Relaxed surfaces of CoGe (Pnma)

Miller indices refer to the conventional cell with roughly a = 5.5 Å, b = 3.1 Å, c = 6.1 Å. A slab's termination, or an adsorbate's site, needn't be the most stable one. Unless it was free, the lattice is the bulk crystal's, which may come from another functional.

A (011) slab (12 Co and 12 Ge atoms), relaxed in RPBE:
24
Lattice="5.548 0 0 0 6.9701 0 0 0 21.4046" pbc="T T F"
Ge 3.836 0.775 7.209
Ge 4.486 4.26 7.209
Co 5.531 2.238 7.851
Co 2.791 5.723 7.851
Co 2.856 2.777 8.093
Co 5.466 6.262 8.093
Ge 1.636 0.772 8.681
Ge 1.138 4.258 8.681
Ge 4.453 2.779 9.878
Ge 3.869 6.264 9.878
Co 0.013 0.767 10.614
Co 2.761 4.252 10.614
Co 2.787 1.297 10.791
Co 5.535 4.782 10.791
Ge 1.095 2.77 11.527
Ge 1.679 6.255 11.527
Ge 4.41 1.291 12.723
Ge 3.912 4.776 12.723
Co 2.692 2.772 13.312
Co 0.082 6.257 13.312
Co 0.017 3.31 13.554
Co 2.757 6.795 13.554
Ge 1.062 1.289 14.196
Ge 1.712 4.774 14.196

A (011) slab with H added as an adsorbate (24 Co, 24 Ge and 1 H atoms), relaxed in RPBE with the first 24 atoms held:
49
Lattice="5.548 6.9701 0 -5.548 6.9701 0 0 0 21.4046" pbc="T T F"
Ge -1.063 4.261 5.957
Ge -1.711 7.746 5.957
Ge 3.837 7.746 5.957
Ge -1.063 11.231 5.957
Co -0.017 2.239 6.6
Co -2.757 5.724 6.6
Co 2.791 5.724 6.6
Co -0.017 9.209 6.6
Co -0.082 6.262 6.842
Co -2.692 9.748 6.842
Co 2.856 9.748 6.842
Co -0.082 13.233 6.842
Ge 1.138 4.258 7.431
Ge -3.912 7.744 7.431
Ge 1.636 7.744 7.431
Ge 1.138 11.229 7.431
Ge -1.095 2.78 8.627
Ge -1.679 6.265 8.627
Ge 3.869 6.265 8.627
Ge -1.095 9.75 8.627
Co 0.013 0.767 9.363
Co -2.787 4.252 9.363
Co 2.761 4.252 9.363
Co 0.013 7.737 9.363
Co -0.007 4.789 9.536
Co 2.778 8.285 9.541
Co -0.015 11.758 9.542
Co -2.771 8.28 9.556
Ge 1.058 2.777 10.293
Ge -3.871 6.258 10.272
Ge 1.687 6.257 10.277
Ge 1.104 9.754 10.299
Ge -1.631 4.811 11.422
Ge 4.385 8.173 11.425
Ge -1.136 8.281 11.48
Ge -1.648 11.694 11.487
Co 0.08 6.272 12.066
Co -2.915 9.708 12.069
Co 0.068 13.188 12.064
Co 2.809 9.754 12.185
Co 2.736 6.739 12.331
Co -2.795 6.802 12.298
Co 0.063 10.287 12.331
Co -0.081 3.259 12.403
Ge 1.659 4.734 12.947
Ge 1.094 8.271 12.947
Ge -3.811 4.791 12.965
Ge -4.524 8.218 12.958
H -1.514 2.987 13.26

A (011) slab with H added as an adsorbate (24 Co, 24 Ge and 1 H atoms, net moment 0.2 μB), relaxed in RPBE with the first 24 atoms held:
49
Lattice="5.548 6.9701 0 -5.548 6.9701 0 0 0 21.4046" pbc="T T F"
Ge -1.063 4.261 5.957
Ge -1.711 7.746 5.957
Ge 3.837 7.746 5.957
Ge -1.063 11.231 5.957
Co -0.017 2.239 6.6
Co -2.757 5.724 6.6
Co 2.791 5.724 6.6
Co -0.017 9.209 6.6
Co -0.082 6.262 6.842
Co -2.692 9.748 6.842
Co 2.856 9.748 6.842
Co -0.082 13.233 6.842
Ge 1.138 4.258 7.431
Ge -3.912 7.744 7.431
Ge 1.636 7.744 7.431
Ge 1.138 11.229 7.431
Ge -1.095 2.78 8.627
Ge -1.679 6.265 8.627
Ge 3.869 6.265 8.627
Ge -1.095 9.75 8.627
Co 0.013 0.767 9.363
Co -2.787 4.252 9.363
Co 2.761 4.252 9.363
Co 0.013 7.737 9.363
Co -0.015 4.786 9.53
Co 2.795 8.264 9.539
Co -2.75 8.268 9.552
Co -0.018 11.751 9.552
Ge 1.097 2.775 10.266
Ge -3.864 6.254 10.27
Ge 1.675 6.256 10.258
Ge 1.1 9.726 10.257
Ge -1.639 4.761 11.469
Ge -1.082 8.289 11.531
Ge 4.413 8.295 11.482
Ge -1.659 11.821 11.48
Co 0.07 6.258 12.008
Co 2.656 9.743 12.05
Co -2.834 9.788 12.032
Co 0.1 13.256 12.051
Co 0 10.345 12.216
Co 0.05 3.338 12.297
Co -2.77 6.807 12.28
Co 2.724 6.87 12.27
Ge -4.454 8.287 12.92
Ge 1.713 11.75 12.945
Ge 1.712 4.834 12.972
Ge 1.048 8.305 13.166
H 0.65 8.328 14.684

A (011) slab with S added as an adsorbate (24 Co, 24 Ge and 1 S atoms, net moment 1.5 μB), relaxed in RPBE with the first 24 atoms held:
49
Lattice="5.548 6.9701 0 -5.548 6.9701 0 0 0 21.4046" pbc="T T F"
Ge -1.063 4.261 5.957
Ge -1.711 7.746 5.957
Ge 3.837 7.746 5.957
Ge -1.063 11.231 5.957
Co -0.017 2.239 6.6
Co -2.757 5.724 6.6
Co 2.791 5.724 6.6
Co -0.017 9.209 6.6
Co -0.082 6.262 6.842
Co -2.692 9.748 6.842
Co 2.856 9.748 6.842
Co -0.082 13.233 6.842
Ge 1.138 4.258 7.431
Ge -3.912 7.744 7.431
Ge 1.636 7.744 7.431
Ge 1.138 11.229 7.431
Ge -1.095 2.78 8.627
Ge -1.679 6.265 8.627
Ge 3.869 6.265 8.627
Ge -1.095 9.75 8.627
Co 0.013 0.767 9.363
Co -2.787 4.252 9.363
Co 2.761 4.252 9.363
Co 0.013 7.737 9.363
Co -0.001 4.807 9.497
Co -0.014 11.755 9.537
Co -2.786 8.283 9.576
Co 2.788 8.281 9.566
Ge 1.022 2.799 10.34
Ge -3.882 6.245 10.283
Ge 1.688 6.253 10.271
Ge 1.098 9.759 10.306
Ge -1.615 4.792 11.37
Ge 4.418 8.111 11.437
Ge -1.133 8.345 11.472
Ge -1.629 11.684 11.495
Co 0.06 6.303 12.024
Co -2.947 9.714 12.075
Co 2.816 9.67 12.068
Co 0.111 13.161 12.119
Co 2.701 6.735 12.336
Co -2.753 6.804 12.256
Co 0.124 10.336 12.358
Co -0.139 3.269 12.624
Ge 1.635 4.742 12.959
Ge -4.489 8.193 12.997
Ge 1.055 8.282 12.982
Ge -3.67 4.764 13.147
S -1.827 3.34 14.017

A (011) slab with S added as an adsorbate (24 Co, 24 Ge and 1 S atoms, net moment 0.9 μB), relaxed in RPBE with the first 24 atoms held:
49
Lattice="5.548 6.9701 0 -5.548 6.9701 0 0 0 21.4046" pbc="T T F"
Ge -1.063 4.261 5.957
Ge -1.711 7.746 5.957
Ge 3.837 7.746 5.957
Ge -1.063 11.231 5.957
Co -0.017 2.239 6.6
Co -2.757 5.724 6.6
Co 2.791 5.724 6.6
Co -0.017 9.209 6.6
Co -0.082 6.262 6.842
Co -2.692 9.748 6.842
Co 2.856 9.748 6.842
Co -0.082 13.233 6.842
Ge 1.138 4.258 7.431
Ge -3.912 7.744 7.431
Ge 1.636 7.744 7.431
Ge 1.138 11.229 7.431
Ge -1.095 2.78 8.627
Ge -1.679 6.265 8.627
Ge 3.869 6.265 8.627
Ge -1.095 9.75 8.627
Co 0.013 0.767 9.363
Co -2.787 4.252 9.363
Co 2.761 4.252 9.363
Co 0.013 7.737 9.363
Co -2.758 8.283 9.545
Co 0.008 11.771 9.531
Co -0.016 4.793 9.557
Co 2.79 8.267 9.556
Ge 1.099 2.784 10.297
Ge 1.676 6.247 10.329
Ge -3.857 6.28 10.269
Ge 1.088 9.738 10.271
Ge -1.65 4.787 11.409
Ge -1.6 11.792 11.407
Ge -1.097 1.386 11.484
Ge -1.133 8.246 11.476
Co -2.804 9.813 12.048
Co 2.677 9.775 12.059
Co 0.085 13.298 12.051
Co 0.059 6.242 12.183
Co -2.81 6.806 12.317
Co 2.818 6.819 12.277
Co 0.008 10.269 12.301
Co 0.067 3.416 12.368
Ge 1.112 8.248 12.95
Ge 1.688 11.766 12.933
Ge -4.433 8.354 12.979
Ge 2.078 4.788 13.328
S -0.115 4.926 14.004

A (011) slab with S added as an adsorbate (24 Co, 24 Ge and 1 S atoms, net moment 0.9 μB), relaxed in RPBE with the first 24 atoms held:
49
Lattice="5.548 6.9701 0 -5.548 6.9701 0 0 0 21.4046" pbc="T T F"
Ge -1.063 4.261 5.957
Ge -1.711 7.746 5.957
Ge 3.837 7.746 5.957
Ge -1.063 11.231 5.957
Co -0.017 2.239 6.6
Co -2.757 5.724 6.6
Co 2.791 5.724 6.6
Co -0.017 9.209 6.6
Co -0.082 6.262 6.842
Co -2.692 9.748 6.842
Co 2.856 9.748 6.842
Co -0.082 13.233 6.842
Ge 1.138 4.258 7.431
Ge -3.912 7.744 7.431
Ge 1.636 7.744 7.431
Ge 1.138 11.229 7.431
Ge -1.095 2.78 8.627
Ge -1.679 6.265 8.627
Ge 3.869 6.265 8.627
Ge -1.095 9.75 8.627
Co 0.013 0.767 9.363
Co -2.787 4.252 9.363
Co 2.761 4.252 9.363
Co 0.013 7.737 9.363
Co -0.009 4.782 9.546
Co -2.78 8.295 9.519
Co 2.785 8.268 9.545
Co -0.02 11.73 9.613
Ge -3.849 6.261 10.297
Ge 1.671 6.254 10.294
Ge 1.095 9.72 10.287
Ge 1.134 2.797 10.351
Ge 3.817 4.838 11.445
Ge -1.206 8.159 11.375
Ge -1.641 4.682 11.483
Ge 4.382 8.257 11.492
Co 0.034 6.218 12.074
Co 2.614 9.681 12.107
Co 0.079 13.224 12.062
Co 2.678 6.812 12.345
Co -0.079 10.392 12.271
Co 0.084 3.294 12.375
Co -2.797 6.717 12.368
Co -2.652 9.676 12.54
Ge -4.49 8.219 12.978
Ge 1.702 11.701 12.999
Ge 1.699 4.802 13.069
Ge 0.894 8.253 13.071
S -1.051 9.558 14.043

A (011) slab with S added as an adsorbate (24 Co, 24 Ge and 1 S atoms, net moment 1.4 μB), relaxed in RPBE with the first 24 atoms held:
49
Lattice="5.548 6.9701 0 -5.548 6.9701 0 0 0 21.4046" pbc="T T F"
Ge -1.063 4.261 5.957
Ge -1.711 7.746 5.957
Ge 3.837 7.746 5.957
Ge -1.063 11.231 5.957
Co -0.017 2.239 6.6
Co -2.757 5.724 6.6
Co 2.791 5.724 6.6
Co -0.017 9.209 6.6
Co -0.082 6.262 6.842
Co -2.692 9.748 6.842
Co 2.856 9.748 6.842
Co -0.082 13.233 6.842
Ge 1.138 4.258 7.431
Ge -3.912 7.744 7.431
Ge 1.636 7.744 7.431
Ge 1.138 11.229 7.431
Ge -1.095 2.78 8.627
Ge -1.679 6.265 8.627
Ge 3.869 6.265 8.627
Ge -1.095 9.75 8.627
Co 0.013 0.767 9.363
Co -2.787 4.252 9.363
Co 2.761 4.252 9.363
Co 0.013 7.737 9.363
Co -2.777 8.299 9.485
Co 0.012 11.796 9.53
Co -0.018 4.767 9.563
Co 2.749 8.288 9.564
Ge 1.102 2.762 10.322
Ge 1.692 6.235 10.276
Ge -3.825 6.3 10.374
Ge 1.018 9.776 10.354
Ge -1.228 8.006 11.306
Ge 4.367 8.265 11.433
Ge -1.567 11.623 11.433
Ge -1.699 4.73 11.509
Co 0.096 6.133 12.06
Co 2.595 9.706 12.112
Co 0.07 13.192 12.077
Co -2.791 9.645 12.212
Co 0.008 3.297 12.333
Co 2.822 6.684 12.306
Co -2.812 6.893 12.676
Co -0.172 9.974 12.658
Ge 1.108 8.072 12.929
Ge 1.738 4.708 12.969
Ge 1.603 11.674 13.038
Ge 0.836 1.263 13.111
S -1.703 8.753 13.852
